Relaxed surfaces of Sc2Ni2SnTe (I-42d)

Miller indices refer to the conventional cell with roughly a = 6.0 Å, c = 12.1 Å. A slab's termination, or an adsorbate's site, needn't be the most stable one. Unless it was free, the lattice is the bulk crystal's, which may come from another functional.

A (102) slab (16 Ni, 16 Sc, 8 Sn and 8 Te atoms), relaxed in RPBE:
48
Lattice="6.1856 0 0 0 17.5366 0 0 0 21.5777" pbc="T T F"
Sn 6.178 13.142 7.348
Te 0.007 0.081 7.391
Te 0.005 4.444 7.412
Sn 0.016 8.747 7.362
Sc 3.152 8.757 7.548
Sc 3.082 0.057 7.64
Ni 4.652 2.256 7.644
Sc 3.101 4.383 7.597
Sc 3.124 13.223 7.586
Ni 4.664 15.388 7.601
Ni 4.628 6.579 7.713
Ni 4.664 10.954 7.684
Sc 6.159 10.935 9.63
Sc 6.173 15.325 9.567
Ni 1.529 0.043 9.673
Sn 3.054 2.232 9.71
Sc 6.172 2.282 9.684
Ni 1.566 4.439 9.692
Te 3.051 6.613 9.738
Sc 6.164 6.648 9.736
Ni 1.588 8.785 9.711
Te 3.059 10.984 9.712
Ni 1.557 13.162 9.674
Sn 3.066 15.372 9.688
Sc 3.071 0 11.842
Te 6.144 0.036 11.84
Ni 4.659 2.209 11.886
Sc 3.079 4.366 11.894
Sn 6.146 4.417 11.868
Ni 4.622 6.605 11.904
Sn 6.159 8.813 11.89
Ni 4.65 11.023 11.904
Sc 3.066 13.25 11.948
Te 6.152 13.201 11.866
Ni 4.681 15.4 11.867
Sc 3.08 8.86 12.011
Ni 1.535 0.069 13.865
Ni 1.56 4.393 13.934
Sc 6.175 6.591 13.938
Ni 1.571 13.231 13.893
Sc 0.009 2.266 13.981
Ni 1.571 8.797 13.977
Sc 0.032 10.962 13.992
Sc 0.059 15.428 14.03
Te 3.098 2.204 14.166
Te 3.099 6.567 14.186
Sn 3.085 11.043 14.229
Sn 3.109 15.438 14.216

A (102) slab with H added as an adsorbate (1 H, 16 Ni, 16 Sc, 8 Sn and 8 Te atoms), relaxed in RPBE with the first 24 atoms held:
49
Lattice="6.1856 0 0 0 17.5366 0 0 0 21.5777" pbc="T T F"
Te 0.007 0.081 6.141
Sn 0.016 8.747 6.112
Sn 6.178 13.142 6.098
Te 0.005 4.444 6.162
Sc 3.101 4.383 6.347
Sc 3.152 8.757 6.298
Sc 3.124 13.223 6.336
Sc 3.082 0.057 6.39
Ni 4.652 2.256 6.394
Ni 4.664 10.954 6.434
Ni 4.664 15.388 6.351
Ni 4.628 6.579 6.463
Sc 6.173 15.325 8.317
Ni 1.529 0.043 8.423
Sc 6.172 2.282 8.434
Ni 1.566 4.439 8.442
Sc 6.159 10.935 8.38
Ni 1.557 13.162 8.424
Sn 3.066 15.372 8.438
Sn 3.054 2.232 8.46
Te 3.051 6.613 8.488
Sc 6.164 6.648 8.486
Ni 1.588 8.785 8.461
Te 3.059 10.984 8.462
Te 6.157 0.03 10.531
Sc 3.073 0.011 10.603
Ni 4.654 2.201 10.636
Sc 3.073 4.363 10.649
Sn 6.142 4.401 10.635
Sn 6.159 8.815 10.64
Te 6.144 13.218 10.628
Ni 4.666 15.408 10.63
Ni 4.625 6.603 10.655
Ni 4.648 11.023 10.656
Sc 3.06 13.242 10.698
Sc 3.08 8.86 10.762
Ni 1.564 13.259 12.646
Ni 1.458 0.081 12.695
Ni 1.57 4.382 12.687
Sc 6.181 6.59 12.682
Ni 1.572 8.804 12.727
Sc 0.031 10.972 12.734
Sc 6.169 2.196 12.761
Sc 0.008 15.542 12.825
Te 3.09 2.192 12.886
Te 3.101 6.567 12.935
Sn 3.05 15.457 12.88
Sn 3.079 11.052 12.981
H 0.234 0.196 13.746

A (102) slab with H added as an adsorbate (1 H, 16 Ni, 16 Sc, 8 Sn and 8 Te atoms), relaxed in RPBE with the first 24 atoms held:
49
Lattice="6.1856 0 0 0 17.5366 0 0 0 21.5777" pbc="T T F"
Te 0.007 0.081 6.141
Sn 0.016 8.747 6.112
Sn 6.178 13.142 6.098
Te 0.005 4.444 6.162
Sc 3.101 4.383 6.347
Sc 3.152 8.757 6.298
Sc 3.124 13.223 6.336
Sc 3.082 0.057 6.39
Ni 4.652 2.256 6.394
Ni 4.664 10.954 6.434
Ni 4.664 15.388 6.351
Ni 4.628 6.579 6.463
Sc 6.173 15.325 8.317
Ni 1.529 0.043 8.423
Sc 6.172 2.282 8.434
Ni 1.566 4.439 8.442
Sc 6.159 10.935 8.38
Ni 1.557 13.162 8.424
Sn 3.066 15.372 8.438
Sn 3.054 2.232 8.46
Te 3.051 6.613 8.488
Sc 6.164 6.648 8.486
Ni 1.588 8.785 8.461
Te 3.059 10.984 8.462
Te 6.163 13.197 10.544
Sc 3.063 0.001 10.597
Te 6.137 0.008 10.619
Ni 4.661 2.205 10.639
Sc 3.083 4.365 10.644
Sn 6.149 4.417 10.62
Ni 4.663 15.384 10.625
Ni 4.628 6.606 10.662
Sn 6.162 8.844 10.665
Ni 4.637 11.032 10.652
Sc 3.08 13.239 10.682
Sc 3.083 8.85 10.762
Ni 1.535 0.041 12.625
Sc 0.014 2.262 12.721
Ni 1.567 4.388 12.685
Sc 6.185 6.596 12.683
Ni 1.577 8.816 12.744
Ni 1.434 13.209 12.703
Sc 6.153 11.075 12.803
Sc 6.165 15.291 12.849
Te 3.096 2.189 12.922
Te 3.102 6.571 12.942
Sn 3.012 11.079 12.886
Sn 3.029 15.379 12.89
H 0.176 13.205 13.743
